Relaxed surfaces of Co3C (Pnma)

Miller indices refer to the conventional cell with roughly a = 4.9 Å, b = 6.7 Å, c = 4.4 Å. A slab's termination, or an adsorbate's site, needn't be the most stable one. Unless it was free, the lattice is the bulk crystal's, which may come from another functional.

A (031) slab (24 C and 72 Co atoms, net moment 101.2 μB), relaxed in r2SCAN:
96
Lattice="4.8984 0 0 0 14.8634 0 0 0 25.1376" pbc="T T F"
C 4.169 5.398 7.099
C 3.178 12.83 7.099
Co 0.896 4.529 7.315
Co 1.553 11.961 7.315
C 0.656 0.529 7.402
C 1.793 7.96 7.402
Co 0.195 6.983 7.524
Co 2.254 14.415 7.524
Co 1.582 2.142 7.618
Co 0.867 9.574 7.618
Co 3.371 3.86 7.69
Co 2.681 6.325 7.714
Co 3.977 11.292 7.69
Co 4.666 13.757 7.714
Co 3.937 1.392 7.838
Co 3.411 8.824 7.838
C 1.862 3.894 8.849
C 0.587 11.325 8.849
Co 0.847 0.515 9.384
Co 0.174 3.105 9.382
Co 1.603 7.947 9.384
Co 2.275 10.537 9.382
Co 0.925 5.557 9.494
Co 1.524 12.989 9.494
Co 4.027 7.285 9.688
Co 3.321 14.717 9.688
Co 2.653 2.38 9.764
Co 3.356 4.906 9.84
Co 4.695 9.812 9.764
Co 3.992 12.338 9.84
C 4.324 1.541 10.267
C 3.023 8.973 10.267
C 0.596 7.429 11.003
C 1.853 14.86 11.003
Co 1.585 4.026 11.306
Co 0.864 11.457 11.306
Co 2.275 6.543 11.388
Co 0.174 13.975 11.388
Co 0.907 1.646 11.508
Co 1.542 9.078 11.508
Co 4.022 3.362 11.658
Co 4.732 5.829 11.73
Co 3.326 10.793 11.658
Co 2.616 13.261 11.73
Co 3.344 0.951 11.83
Co 4.004 8.383 11.83
C 3.062 4.992 12.216
C 4.286 12.424 12.216
C 0.612 3.424 12.922
C 1.837 10.855 12.922
Co 1.555 0.033 13.308
Co 0.895 7.465 13.308
Co 2.282 2.587 13.408
Co 0.167 10.018 13.408
Co 1.573 5.054 13.48
Co 0.876 12.486 13.48
Co 3.356 6.769 13.63
Co 3.991 14.201 13.63
Co 4.724 1.873 13.75
Co 2.624 9.304 13.75
Co 4.034 4.39 13.831
Co 3.314 11.822 13.831
C 3.045 0.987 14.135
C 4.302 8.419 14.135
C 1.875 6.874 14.87
C 0.574 14.306 14.87
Co 0.907 3.51 15.298
Co 1.543 10.941 15.298
Co 1.577 1.131 15.45
Co 0.203 6.035 15.373
Co 0.872 8.563 15.45
Co 2.246 13.467 15.373
Co 3.374 2.859 15.643
Co 3.974 10.29 15.643
Co 4.052 0.469 15.754
Co 2.623 5.311 15.756
Co 3.296 7.901 15.754
Co 4.724 12.742 15.756
C 4.311 4.522 16.289
C 3.036 11.954 16.289
Co 1.488 7.024 17.299
Co 0.961 14.456 17.299
Co 0.232 2.091 17.424
Co 0.921 4.555 17.448
Co 2.217 9.522 17.424
Co 1.528 11.987 17.448
Co 4.031 6.274 17.52
Co 3.317 13.705 17.52
Co 2.644 1.433 17.614
Co 4.703 8.864 17.614
C 4.242 0.455 17.735
C 3.106 7.887 17.735
Co 3.345 3.887 17.823
Co 4.003 11.319 17.823
C 1.72 3.018 18.039
C 0.729 10.449 18.039

A (001) slab (12 C and 36 Co atoms, net moment 48.9 μB), relaxed in r2SCAN:
48
Lattice="4.8984 0 0 0 6.645 0 0 0 26.8226" pbc="T T F"
C 4.435 1.661 7.393
Co 0.858 0.397 7.588
Co 0.858 2.926 7.588
Co 2.174 4.984 7.57
Co 3.327 0.434 8.204
Co 3.327 2.889 8.204
Co 4.722 4.984 8.266
C 1.881 1.661 8.629
C 3.053 4.984 9.217
Co 0.215 1.661 9.705
Co 1.566 3.784 9.73
Co 1.566 6.183 9.73
Co 2.66 1.661 10.429
Co 4.015 3.774 10.45
Co 4.015 6.194 10.45
C 0.599 4.984 10.971
C 4.311 1.661 11.455
Co 0.897 0.461 11.931
Co 0.897 2.862 11.931
Co 2.279 4.984 11.9
Co 3.34 0.463 12.67
Co 3.34 2.86 12.67
Co 4.716 4.984 12.711
C 1.868 1.661 13.172
C 3.03 4.984 13.651
Co 0.182 1.661 14.112
Co 1.558 3.785 14.152
Co 1.558 6.182 14.152
Co 2.619 1.661 14.922
Co 4.001 3.783 14.892
Co 4.001 6.184 14.892
C 0.587 4.984 15.368
C 4.299 1.661 15.851
Co 0.883 0.451 16.373
Co 0.883 2.871 16.373
Co 2.239 4.984 16.393
Co 3.332 0.462 17.093
Co 3.332 2.861 17.093
Co 4.683 4.984 17.118
C 1.846 1.661 17.606
C 3.017 4.984 18.194
Co 0.177 1.661 18.556
Co 1.572 3.756 18.619
Co 1.572 6.211 18.619
Co 4.041 3.719 19.235
Co 4.041 6.249 19.235
Co 2.725 1.661 19.253
C 0.463 4.984 19.43

A (110) slab (12 C and 36 Co atoms, net moment 49.5 μB), relaxed in r2SCAN:
48
Lattice="4.4318 0 0 0 8.2554 0 0 0 24.9601" pbc="T T F"
Co 3.698 7.945 7.147
C 2.37 1.028 7.235
Co 2.907 5.573 7.527
Co 2.876 3.013 7.564
Co 0.684 4.313 7.641
Co 0.695 1.751 7.659
C 0.35 6.223 7.722
Co 1.497 7.675 8.049
C 4.159 2.697 9.029
Co 2.954 1.137 9.052
Co 3.73 6.992 9.364
Co 3.631 4.502 9.55
Co 1.464 5.713 9.478
Co 1.49 3.168 9.64
C 1.959 7.577 9.928
Co 0.723 0.812 10.063
Co 3.71 2.573 10.969
C 2.435 4.061 11.073
Co 2.923 0.204 11.371
Co 2.935 5.949 11.504
Co 0.728 7.124 11.472
Co 0.695 4.617 11.62
C 0.249 0.73 11.943
Co 1.48 2.26 12.023
Co 2.952 4.017 12.937
C 4.183 5.547 13.018
Co 3.737 1.66 13.341
Co 1.496 0.328 13.456
Co 3.703 7.409 13.488
Co 1.509 6.073 13.589
C 1.997 2.217 13.888
Co 0.721 3.704 13.991
Co 3.708 5.465 14.897
C 2.472 6.956 15.032
Co 2.942 3.11 15.32
Co 0.801 1.775 15.41
Co 2.968 0.565 15.482
Co 0.702 7.54 15.596
C 0.273 3.581 15.931
Co 1.477 5.14 15.908
Co 2.935 6.857 16.911
C 4.082 0.055 17.238
Co 3.748 1.964 17.319
Co 3.737 4.526 17.301
Co 1.525 0.704 17.433
Co 1.556 3.264 17.396
C 2.062 5.249 17.725
Co 0.733 6.588 17.814

A (010) slab (8 C and 24 Co atoms, net moment 32.4 μB), relaxed in r2SCAN with the first 10 atoms held:
32
Lattice="4.4318 0 0 0 4.8984 0 0 0 26.1105" pbc="T T F"
Co 0.734 1.557 11.532
Co 1.482 4.006 11.532
Co 2.95 0.892 12.456
Co 3.697 3.341 12.456
Co 0.706 0.177 13.655
C 4.185 1.859 13.655
Co 1.509 2.626 13.655
C 2.462 4.308 13.655
Co 2.95 0.892 14.855
Co 3.697 3.341 14.855
Co 0.696 0.168 7.077
Co 1.52 2.617 7.077
C 4.318 1.818 7.271
C 2.33 4.267 7.271
Co 2.942 0.891 8.084
Co 3.706 3.34 8.084
Co 0.739 1.573 9.143
Co 1.477 4.023 9.143
C 1.962 0.589 10.348
Co 2.928 2.266 10.304
C 0.254 3.038 10.348
Co 3.72 4.715 10.304
Co 0.735 1.561 15.779
Co 1.481 4.01 15.779
C 1.945 0.584 16.972
Co 2.912 2.29 16.98
C 0.271 3.034 16.972
Co 3.736 4.739 16.98
Co 0.728 1.565 18.195
Co 1.488 4.015 18.195
Co 2.922 0.951 19.004
Co 3.726 3.4 19.004
